Relaxed point defects in AcNiGe3 (I4mm)

Each is one defect in a periodic cell, named by the atoms that it adds and removes. Nearby atoms may have rearranged, and its site needn't be the most stable one. Unless it was free, the lattice is the bulk crystal's, which may come from another functional.

One interstitial H atom (Ac2Ge6HNi2), relaxed in LDA with the lattice free:
11
Lattice="4.4821 4.4204 -0.071 -8.9585 -9.008 9.8009 15.676 11.3046 -14.6626" pbc="T T T"
H 11.319 8.149 -10.484
Ge 9.088 6.781 -7.469
Ge 11.346 8.923 -7.498
Ge 6.859 4.538 -2.67
Ge 4.6 2.179 -2.528
Ac 4.59 4.419 -0.131
Ge 2.393 2.17 0.723
Ni 0.135 0.007 3.231
Ac -2.084 -2.297 4.773
Ge -4.358 -4.585 5.741
Ni -6.586 -6.72 8.146
